Relaxed crystal structures

Ca5UN5 (C2/m), relaxed in r2SCAN+rVV10:
{"group": "C2/m", "cell": {"a": 11.07, "b": 4.893, "c": 6.895, "beta": 108.81}, "sites": [["Ca", "2a", 0, 0, 0], ["Ca", "4i", 0.3177, 0, 0.1747], ["Ca", "4i", 0.3295, 0, 0.6552], ["U", "2c", 0, 0, 0.5], ["N", "2d", 0, 0.5, 0.5], ["N", "4i", 0.1426, 0, 0.3483], ["N", "4i", 0.1511, 0, 0.8021]]}

Gd7Ir2Te2 (Imm2), relaxed in r2SCAN+rVV10:
{"group": "Imm2", "cell": {"a": 3.943, "b": 16.127, "c": 9.476}, "sites": [["Gd", "2a", 0, 0, 0], ["Gd", "4d", 0, 0.1313, 0.413], ["Gd", "4d", 0, 0.3172, 0.6181], ["Gd", "4d", 0, 0.3529, 0.2606], ["Ir", "4d", 0, 0.2404, 0.9143], ["Te", "2a", 0, 0, 0.6657], ["Te", "2b", 0, 0.5, 0.7612]]}

GdRhTe (F-43m), relaxed in r2SCAN+rVV10:
{"group": "F-43m", "cell": {"a": 6.515}, "sites": [["Gd", "4a", 0, 0, 0], ["Rh", "4c", 0.25, 0.25, 0.25], ["Te", "4b", 0.5, 0.5, 0.5]]}

LiGdTe2 (R-3m), relaxed in r2SCAN+rVV10:
{"group": "R-3m", "cell": {"a": 4.359, "c": 21.055}, "sites": [["Li", "3a", 0, 0, 0], ["Gd", "3b", 0, 0, 0.5], ["Te", "6c", 0, 0, 0.2524]]}

Gd2Te5 (Cmcm), relaxed in r2SCAN:
{"group": "Cmcm", "cell": {"a": 4.389, "b": 44.466, "c": 4.393}, "sites": [["Gd", "4c", 0, 0.1002, 0.25], ["Gd", "4c", 0, 0.307, 0.25], ["Te", "4c", 0, 0.1739, 0.25], ["Te", "4c", 0, 0.3783, 0.25], ["Te", "4c", 0, 0.5445, 0.25], ["Te", "4c", 0, 0.7501, 0.25], ["Te", "4c", 0, 0.9555, 0.25]]}

Gd7Pt2Te2 (Imm2), relaxed in r2SCAN+rVV10:
{"group": "Imm2", "cell": {"a": 3.949, "b": 16.125, "c": 9.625}, "sites": [["Gd", "2a", 0, 0, 0], ["Gd", "4d", 0, 0.1282, 0.4142], ["Gd", "4d", 0, 0.3181, 0.6148], ["Gd", "4d", 0, 0.355, 0.2591], ["Pt", "4d", 0, 0.24, 0.9156], ["Te", "2a", 0, 0, 0.6671], ["Te", "2b", 0, 0.5, 0.7609]]}

GdRhTe (Pnma), relaxed in r2SCAN+rVV10:
{"group": "Pnma", "cell": {"a": 7.284, "b": 4.518, "c": 7.828}, "sites": [["Gd", "4c", 0.0055, 0.25, 0.6943], ["Rh", "4c", 0.2851, 0.25, 0.4242], ["Te", "4c", 0.1959, 0.25, 0.0974]]}
